Relaxed structures: RbAuS2

In RbAuS2, a fraction x of the Rb atoms was replaced by Cs. Every composition used one cell of 8 atoms with 2 of these sites, and the atoms and the lattice relaxed.

RbAuS2 (P4/mbm), relaxed in PBEsol (GPAW):
{"group": "P4/mbm", "cell": {"a": 7.672, "c": 3.557}, "sites": [["Au", "2d", 0, 0.5, 0], ["Rb", "2a", 0, 0, 0], ["S", "4h", 0.1444, 0.6444, 0.5]]}

RbAuS2 (P4/mbm), relaxed in r2SCAN+rVV10 (VASP):
{"group": "P4/mbm", "cell": {"a": 7.66, "c": 3.535}, "sites": [["Au", "2d", 0, 0.5, 0], ["Rb", "2a", 0, 0, 0], ["S", "4h", 0.1452, 0.6452, 0.5]]}

RbAuS2 (P4/mbm), relaxed in LDA (SIESTA):
{"group": "P4/mbm", "cell": {"a": 7.45, "c": 3.512}, "sites": [["Au", "2d", 0, 0.5, 0], ["Rb", "2a", 0, 0, 0], ["S", "4h", 0.1507, 0.6507, 0.5]]}

CsRbAu2S4 (P4/m), relaxed in PBEsol (GPAW):
{"group": "P4/m", "cell": {"a": 7.823, "c": 3.577}, "sites": [["Au", "2e", 0, 0.5, 0], ["Cs", "1a", 0, 0, 0], ["Rb", "1c", 0.5, 0.5, 0], ["S", "4k", 0.1476, 0.6335, 0.5]]}

CsRbAu2S4 (P4/m), relaxed in r2SCAN (VASP):
{"group": "P4/m", "cell": {"a": 7.945, "c": 3.572}, "sites": [["Au", "2e", 0, 0.5, 0], ["Cs", "1a", 0, 0, 0], ["Rb", "1c", 0.5, 0.5, 0], ["S", "4k", 0.1464, 0.6306, 0.5]]}

CsRbAu2S4 (P4/m), relaxed in r2SCAN+rVV10 (VASP):
{"group": "P4/m", "cell": {"a": 7.822, "c": 3.56}, "sites": [["Au", "2e", 0, 0.5, 0], ["Cs", "1a", 0, 0, 0], ["Rb", "1c", 0.5, 0.5, 0], ["S", "4k", 0.1491, 0.6327, 0.5]]}

CsRbAu2S4 (P4/m), relaxed in LDA (SIESTA):
{"group": "P4/m", "cell": {"a": 7.601, "c": 3.535}, "sites": [["Au", "2e", 0, 0.5, 0], ["Cs", "1a", 0, 0, 0], ["Rb", "1c", 0.5, 0.5, 0], ["S", "4k", 0.1543, 0.6388, 0.5]]}

CsAuS2 (P4/mbm), relaxed in PBEsol (GPAW):
{"group": "P4/mbm", "cell": {"a": 7.971, "c": 3.596}, "sites": [["Au", "2d", 0, 0.5, 0], ["Cs", "2a", 0, 0, 0], ["S", "4h", 0.1373, 0.6373, 0.5]]}

CsAuS2 (P4/mbm), relaxed in r2SCAN+rVV10 (VASP):
{"group": "P4/mbm", "cell": {"a": 7.982, "c": 3.584}, "sites": [["Au", "2d", 0, 0.5, 0], ["Cs", "2a", 0, 0, 0], ["S", "4h", 0.1374, 0.6374, 0.5]]}

CsAuS2 (P4/mbm), relaxed in LDA (SIESTA):
{"group": "P4/mbm", "cell": {"a": 7.751, "c": 3.556}, "sites": [["Au", "2d", 0, 0.5, 0], ["Cs", "2a", 0, 0, 0], ["S", "4h", 0.143, 0.643, 0.5]]}
